Relaxed crystal structures

AgZn3ScSe5 (P3m1), relaxed in r2SCAN+rVV10:
{"group": "P3m1", "cell": {"a": 3.904, "c": 16.396}, "sites": [["Ag", "1a", 0, 0, 0], ["Zn", "1b", "1/3", "2/3", 0.1725], ["Zn", "1b", "1/3", "2/3", 0.6259], ["Zn", "1c", "2/3", "1/3", 0.8269], ["Sc", "1c", "2/3", "1/3", 0.388], ["Se", "1a", 0, 0, 0.2943], ["Se", "1b", "1/3", "2/3", 0.4775], ["Se", "1b", "1/3", "2/3", 0.8869], ["Se", "1c", "2/3", "1/3", 0.1083], ["Se", "1c", "2/3", "1/3", 0.6784]]}

AgZn3ScSe5 (P3m1), relaxed in r2SCAN+rVV10:
{"group": "P3m1", "cell": {"a": 3.933, "c": 16.622}, "sites": [["Ag", "1a", 0, 0, 0], ["Se", "1c", "2/3", "1/3", 0.1091], ["Zn", "1b", "1/3", "2/3", 0.1673], ["Se", "1b", "1/3", "2/3", 0.3131], ["Sc", "1c", "2/3", "1/3", 0.4011], ["Se", "1a", 0, 0, 0.4891], ["Zn", "1a", 0, 0, 0.6355], ["Se", "1c", "2/3", "1/3", 0.6862], ["Zn", "1c", "2/3", "1/3", 0.8323], ["Se", "1b", "1/3", "2/3", 0.8905]]}

AgZn3ScSe5 (C2221), relaxed in r2SCAN+rVV10:
{"group": "C222_1", "cell": {"a": 5.69, "b": 29.884, "c": 5.689}, "sites": [["Ag", "4b", 0, 0.149, 0.25], ["Zn", "4b", 0, 0.5462, 0.25], ["Zn", "4b", 0, 0.7499, 0.25], ["Zn", "4b", 0, 0.9529, 0.25], ["Sc", "4b", 0, 0.352, 0.25], ["Se", "4a", 0.753, 0, 0], ["Se", "8c", 0.2442, 0.2968, 0.0061], ["Se", "8c", 0.2462, 0.4065, 0.4979]]}

AgZn3ScSe5 (P3m1), relaxed in r2SCAN+rVV10:
{"group": "P3m1", "cell": {"a": 3.95, "c": 131.006}, "sites": [["Sc", "1c", "2/3", "1/3", 0], ["Se", "1a", 0, 0, 0.0111], ["Zn", "1a", 0, 0, 0.0297], ["Se", "1c", "2/3", "1/3", 0.036], ["Zn", "1c", "2/3", "1/3", 0.0547], ["Se", "1b", "1/3", "2/3", 0.061], ["Zn", "1b", "1/3", "2/3", 0.0797], ["Se", "1a", 0, 0, 0.086], ["Zn", "1a", 0, 0, 0.1047], ["Se", "1c", "2/3", "1/3", 0.1111], ["Zn", "1c", "2/3", "1/3", 0.1297], ["Se", "1b", "1/3", "2/3", 0.1361], ["Zn", "1b", "1/3", "2/3", 0.1547], ["Se", "1a", 0, 0, 0.1611], ["Zn", "1a", 0, 0, 0.1797], ["Se", "1c", "2/3", "1/3", 0.1861], ["Zn", "1c", "2/3", "1/3", 0.2047], ["Se", "1b", "1/3", "2/3", 0.2111], ["Zn", "1b", "1/3", "2/3", 0.2298], ["Se", "1a", 0, 0, 0.2361], ["Zn", "1a", 0, 0, 0.2548], ["Se", "1c", "2/3", "1/3", 0.2611], ["Zn", "1c", "2/3", "1/3", 0.2798], ["Se", "1b", "1/3", "2/3", 0.2862], ["Zn", "1b", "1/3", "2/3", 0.3048], ["Se", "1a", 0, 0, 0.3112], ["Zn", "1a", 0, 0, 0.3298], ["Se", "1c", "2/3", "1/3", 0.3362], ["Zn", "1c", "2/3", "1/3", 0.3548], ["Se", "1b", "1/3", "2/3", 0.3612], ["Zn", "1b", "1/3", "2/3", 0.3798], ["Se", "1a", 0, 0, 0.3862], ["Zn", "1a", 0, 0, 0.4049], ["Se", "1c", "2/3", "1/3", 0.4112], ["Zn", "1c", "2/3", "1/3", 0.4299], ["Se", "1b", "1/3", "2/3", 0.4363], ["Zn", "1b", "1/3", "2/3", 0.4549], ["Se", "1a", 0, 0, 0.4613], ["Zn", "1a", 0, 0, 0.4799], ["Se", "1c", "2/3", "1/3", 0.4863], ["Zn", "1c", "2/3", "1/3", 0.5049], ["Se", "1b", "1/3", "2/3", 0.5113], ["Zn", "1b", "1/3", "2/3", 0.5299], ["Se", "1a", 0, 0, 0.5363], ["Zn", "1a", 0, 0, 0.555], ["Se", "1c", "2/3", "1/3", 0.5613], ["Zn", "1c", "2/3", "1/3", 0.58], ["Se", "1b", "1/3", "2/3", 0.5863], ["Zn", "1b", "1/3", "2/3", 0.605], ["Se", "1a", 0, 0, 0.6113], ["Ag", "1a", 0, 0, 0.6305], ["Se", "1b", "1/3", "2/3", 0.6424], ["Sc", "1c", "2/3", "1/3", 0.6538], ["Se", "1a", 0, 0, 0.6654], ["Ag", "1c", "2/3", "1/3", 0.6786], ["Se", "1b", "1/3", "2/3", 0.6917], ["Sc", "1c", "2/3", "1/3", 0.7033], ["Se", "1a", 0, 0, 0.7148], ["Ag", "1c", "2/3", "1/3", 0.728], ["Se", "1b", "1/3", "2/3", 0.7412], ["Sc", "1c", "2/3", "1/3", 0.7527], ["Se", "1a", 0, 0, 0.7643], ["Ag", "1c", "2/3", "1/3", 0.7775], ["Se", "1b", "1/3", "2/3", 0.7906], ["Sc", "1c", "2/3", "1/3", 0.8022], ["Se", "1a", 0, 0, 0.8137], ["Ag", "1c", "2/3", "1/3", 0.8269], ["Se", "1b", "1/3", "2/3", 0.8401], ["Sc", "1c", "2/3", "1/3", 0.8516], ["Se", "1a", 0, 0, 0.8631], ["Ag", "1c", "2/3", "1/3", 0.8764], ["Se", "1b", "1/3", "2/3", 0.8895], ["Sc", "1c", "2/3", "1/3", 0.9011], ["Se", "1a", 0, 0, 0.9126], ["Ag", "1c", "2/3", "1/3", 0.9258], ["Se", "1b", "1/3", "2/3", 0.939], ["Sc", "1c", "2/3", "1/3", 0.9505], ["Se", "1a", 0, 0, 0.962], ["Ag", "1c", "2/3", "1/3", 0.9753], ["Se", "1b", "1/3", "2/3", 0.9884]]}

AgZn3ScSe5 (Pm), relaxed in r2SCAN+rVV10:
{"group": "Pm", "cell": {"a": 6.943, "b": 3.969, "c": 16.685, "beta": 89.14}, "sites": [["Sc", "1a", 0.3333, 0, 0], ["Sc", "1b", 0.83, 0.5, 0.0085], ["Se", "1a", 0.0043, 0, 0.0885], ["Se", "1b", 0.4897, 0.5, 0.0845], ["Zn", "1a", -0.0043, 0, 0.2398], ["Zn", "1b", 0.4938, 0.5, 0.2354], ["Se", "1a", 0.6583, 0, 0.2795], ["Se", "1b", 0.164, 0.5, 0.2833], ["Zn", "1a", 0.6501, 0, 0.4314], ["Zn", "1b", 0.1588, 0.5, 0.4341], ["Se", "1a", 0.32, 0, 0.4842], ["Se", "1b", 0.8217, 0.5, 0.469], ["Zn", "1a", 0.321, 0, 0.636], ["Ag", "1b", 0.83, 0.5, 0.622], ["Se", "1a", -0.0027, 0, 0.691], ["Se", "1b", 0.4824, 0.5, 0.6779], ["Zn", "1a", -0.0006, 0, 0.8281], ["Ag", "1b", 0.5001, 0.5, 0.8269], ["Se", "1a", 0.6834, 0, 0.9102], ["Se", "1b", 0.1513, 0.5, 0.9055]]}

AgZn3ScSe5 (Pmn21), relaxed in r2SCAN+rVV10:
{"group": "Pmn2_1", "cell": {"a": 3.95, "b": 20.227, "c": 5.593}, "sites": [["Sc", "2a", 0, 0.0567, 0.5], ["Se", "2a", 0, 0.0379, -0.006], ["Se", "2a", 0, 0.8561, -0.0261], ["Ag", "2a", 0, 0.8522, 0.4416], ["Se", "2a", 0, 0.2485, 0.0324], ["Zn", "2a", 0, 0.7419, 0.7885], ["Se", "2a", 0, 0.6478, 0.0498], ["Zn", "2a", 0, 0.3495, 0.8033], ["Se", "2a", 0, 0.4499, 0.0467], ["Zn", "2a", 0, 0.5489, 0.7993]]}

AgScSe2 (P3m1), no spin, relaxed in r2SCAN+rVV10:
{"group": "P3m1", "cell": {"a": 3.93, "c": 7.019}, "sites": [["Sc", "1c", "2/3", "1/3", 0], ["Se", "1a", 0, 0, 0.2012], ["Ag", "1a", 0, 0, 0.5617], ["Se", "1b", "1/3", "2/3", 0.7777]]}

AgZn3ScSe5 (R3m), relaxed in r2SCAN+rVV10:
{"group": "R3m", "cell": {"a": 3.951, "c": 99.638}, "sites": [["Ag", "3a", 0, 0, 0], ["Ag", "3a", 0, 0, 0.0639], ["Zn", "3a", 0, 0, 0.1305], ["Zn", "3a", 0, 0, 0.2291], ["Zn", "3a", 0, 0, 0.4967], ["Zn", "3a", 0, 0, 0.5952], ["Zn", "3a", 0, 0, 0.7642], ["Zn", "3a", 0, 0, 0.8629], ["Sc", "3a", 0, 0, 0.0326], ["Sc", "3a", 0, 0, 0.9676], ["Se", "3a", 0, 0, 0.0892], ["Se", "3a", 0, 0, 0.1551], ["Se", "3a", 0, 0, 0.2537], ["Se", "3a", 0, 0, 0.3163], ["Se", "3a", 0, 0, 0.3813], ["Se", "3a", 0, 0, 0.5213], ["Se", "3a", 0, 0, 0.6198], ["Se", "3a", 0, 0, 0.6843], ["Se", "3a", 0, 0, 0.7888], ["Se", "3a", 0, 0, 0.8875]]}
